Relaxed crystal structures

FeBrCl (P63mc), relaxed in r2SCAN+rVV10:
{"group": "P6_3mc", "cell": {"a": 3.646, "c": 12.002}, "sites": [["Fe", "2b", "1/3", "2/3", 0], ["Br", "2b", "1/3", "2/3", 0.3734], ["Cl", "2a", 0, 0, 0.1109]]}

FeOCl (Pca21), relaxed in r2SCAN+rVV10:
{"group": "Pca2_1", "cell": {"a": 5.708, "b": 8.083, "c": 5.159}, "sites": [["Fe", "4a", 0.0896, 0.1063, 0.28], ["O", "4a", 0.1161, 0.0469, 0.635], ["Cl", "4a", -0.0087, 0.3478, 0.1552]]}

VBrCl (P63mc), relaxed in r2SCAN+rVV10:
{"group": "P6_3mc", "cell": {"a": 3.646, "c": 12.063}, "sites": [["V", "2b", "1/3", "2/3", 0], ["Br", "2b", "1/3", "2/3", 0.3722], ["Cl", "2a", 0, 0, 0.1119]]}

MoBr2Cl (Cmc21), relaxed in r2SCAN+rVV10:
{"group": "Cmc2_1", "cell": {"a": 10.268, "b": 6.417, "c": 12.342}, "sites": [["Mo", "8b", 0.1415, 0.1572, 0], ["Cl", "4a", 0, 0.3173, 0.13], ["Cl", "4a", 0, 0.998, 0.8699], ["Br", "8b", 0.3307, 0.3239, 0.1169], ["Br", "8b", 0.3303, -0.0103, 0.8827]]}

Fe2NCl (Pna21), relaxed in r2SCAN+rVV10:
{"group": "Pna2_1", "cell": {"a": 6.014, "b": 7.079, "c": 5.761}, "sites": [["N", "4a", 0.0789, 0.1207, 0], ["Fe", "4a", 0.0568, 0.0703, 0.3206], ["Fe", "4a", 0.3787, 0.1796, 0.9346], ["Cl", "4a", 0.4288, 0.1255, 0.5069]]}

MoBr3 (P63/mcm), relaxed in r2SCAN+rVV10:
{"group": "P6_3/mcm", "cell": {"a": 6.568, "c": 6.154}, "sites": [["Mo", "2b", 0, 0, 0], ["Br", "6g", 0.3176, 0, 0.25]]}

MoBrCl2 (Cmc21), relaxed in r2SCAN+rVV10:
{"group": "Cmc2_1", "cell": {"a": 10.608, "b": 6.193, "c": 12.126}, "sites": [["Mo", "8b", 0.1642, 0.16, 0], ["Cl", "4a", 0, 0.3189, 0.117], ["Cl", "4a", 0, 1.0048, 0.8807], ["Br", "8b", 0.3337, 0.3251, 0.1273], ["Cl", "8b", 0.3276, 0.988, 0.8851]]}

Fe2ClF5 (Imm2), relaxed in r2SCAN+rVV10:
{"group": "Imm2", "cell": {"a": 5.554, "b": 7.935, "c": 5.015}, "sites": [["Fe", "4d", 0, 0.262, 0], ["Cl", "2a", 0, 0, 0.2099], ["F", "2b", 0, 0.5, 0.9059], ["F", "8e", 0.24, 0.1888, 0.7477]]}

FeMoCl6 (Cc), relaxed in r2SCAN+rVV10:
{"group": "Cc", "cell": {"a": 10.517, "b": 6.089, "c": 11.592, "beta": 89.99}, "sites": [["Mo", "4a", 0.1667, 0.1639, 0], ["Fe", "4a", 0.8342, 0.1643, 0.0001], ["Cl", "4a", -0.0017, 0.3149, 0.1196], ["Cl", "4a", -0.0018, 0.0143, 0.8805], ["Cl", "4a", 0.3277, 0.3407, 0.1177], ["Cl", "4a", 0.675, 0.3347, 0.118], ["Cl", "4a", 0.3269, 0.9863, 0.8814], ["Cl", "4a", 0.6753, 0.9924, 0.8818]]}

FeWCl6 (Cc), relaxed in r2SCAN+rVV10:
{"group": "Cc", "cell": {"a": 10.051, "b": 6.06, "c": 11.753, "beta": 90.02}, "sites": [["W", "4a", 0.1667, 0.171, 0], ["Fe", "4a", 0.8752, 0.1714, 0.0003], ["Cl", "4a", 0.0166, 0.3327, 0.1314], ["Cl", "4a", 0.016, 0.0116, 0.8687], ["Cl", "4a", 0.3422, 0.3381, 0.1119], ["Cl", "4a", 0.6847, 0.3426, 0.113], ["Cl", "4a", 0.3415, 1.0023, 0.8876], ["Cl", "4a", 0.685, 0.9979, 0.8862]]}

FeMoBr6 (Cc), relaxed in r2SCAN+rVV10:
{"group": "Cc", "cell": {"a": 11.152, "b": 6.456, "c": 12.306, "beta": 89.99}, "sites": [["Mo", "4a", 0.1667, 0.163, 0], ["Fe", "4a", 0.8337, 0.1634, 0.0001], ["Br", "4a", 0.9984, 0.3141, 0.1206], ["Br", "4a", 0.9983, 0.0138, 0.8795], ["Br", "4a", 0.3277, 0.3396, 0.1186], ["Br", "4a", 0.6748, 0.334, 0.119], ["Br", "4a", 0.3268, 0.9856, 0.8804], ["Br", "4a", 0.675, 0.9911, 0.8806]]}
